Tetragonal Fe7InCN from first principles

This crystal was derived from Fe7InN2 (Fm-3m; itself a constructed crystal) by replacing 50% of the N by C in an ordered pattern, then rearranging the C and N atoms into a pattern of space group P4/nmm.

Method
The geometry is from PBEsol (our DFT code, 420 eV cutoff) under symmetry constraints. Single-point runs followed with the hybrid HSE06 (our DFT code). Values from the machine-learned potential MACE-MPA-0 follow a separate relaxation.

Computing times, on virtual CPUs of a shared AMD EPYC server
Method | k-points | One run
PBEsol (our DFT code) | 6×6×4 | 3.7 min on 1 CPU
r2SCAN (VASP) | 6×6×4 | not given
SCAN+rVV10 (VASP) | 6×6×4 | not given
HSE06 (our DFT code) | 6×6×4 | 3.3 min on 16 CPUs
HISS (our DFT code) | 6×6×4 | 3.7 min on 16 CPUs
MACE-MPA-0 | n/a | under 1 s on 1 CPU
PBEsol+DMFT (w2dynamics) | 6×6×6 | not given
One run is the wall time to compute the 20-atom cell from scratch, at fixed geometry with those k-points, plus any analysis of its bands, orbitals and charges, which differs between methods. DMFT's k-points and times are for primitive cells, which can have fewer atoms, and one run covers its bands and all the iterations of its loop.

The formation energy's elemental references include diamond-cubic C. HSE06 tends to make a metal's bands too wide and its moments too large, so a GGA is often nearer to measurement. The spins were started parallel, and another order may lie lower. A review of the runs doubts the spin moment per atom from HISS (our DFT code), as the run may have ended in a false, metastable or unconverged electronic or spin state.

Structure
The crystal is tetragonal (P4/nmm). Its primitive cell in fractional coordinates:
a, b, c = 5.303, 5.303, 7.491 Å; α, β, γ = 90°, 90°, 90°
C 0.5 0 0.25
C 0 0.5 0.25
N 0 0.5 0.75
N 0.5 0 0.75
Fe 0 0 0.0036
Fe 0.5 0.5 0.4964
Fe 0.25 0.75 0.25
Fe 0.75 0.25 0.75
Fe 0.5 0 0.502
Fe 0 0.5 0.998
Fe 0.75 0.25 0.25
Fe 0.25 0.75 0.75
Fe 0.5 0 0.998
Fe 0 0.5 0.502
Fe 0.75 0.75 0.25
Fe 0.25 0.25 0.75
Fe 0.25 0.25 0.25
Fe 0.75 0.75 0.75
In 0 0 0.4974
In 0.5 0.5 0.0026

Properties
Formation energy (eV/atom): PBEsol gives −0.024, MACE-MPA-0 gives 0.047
Spin moment per atom (μB): PBEsol gives 1.04, HSE06 gives 1.86
Volume per atom (Å³): PBEsol gives 10.53, MACE-MPA-0 gives 11.22
Bulk modulus (GPa): MACE-MPA-0 gives 195

It has no band gap in PBEsol, and the states at the Fermi level are mainly Fe d. It has none in HSE06 or HISS either. The hybrid HSE06 in the program VASP has no result, as it failed a test of convergence. Dynamical mean-field theory (PBEsol+DMFT in w2dynamics; U = 7.2 eV and J = 0.82 eV on Fe d; a static U of 6 eV on N p) describes the paramagnet at 600 K. Such results depend on U and J, and some true Mott insulators stay metals. The paramagnet is a metal whose carriers scatter off the localised d electrons of Fe, so no mass enhancement is given. It has unscreened d moments of up to 2.7 μB.

Stability
At 0 K, MACE-MPA-0 finds no imaginary vibration in a supercell of 80 atoms.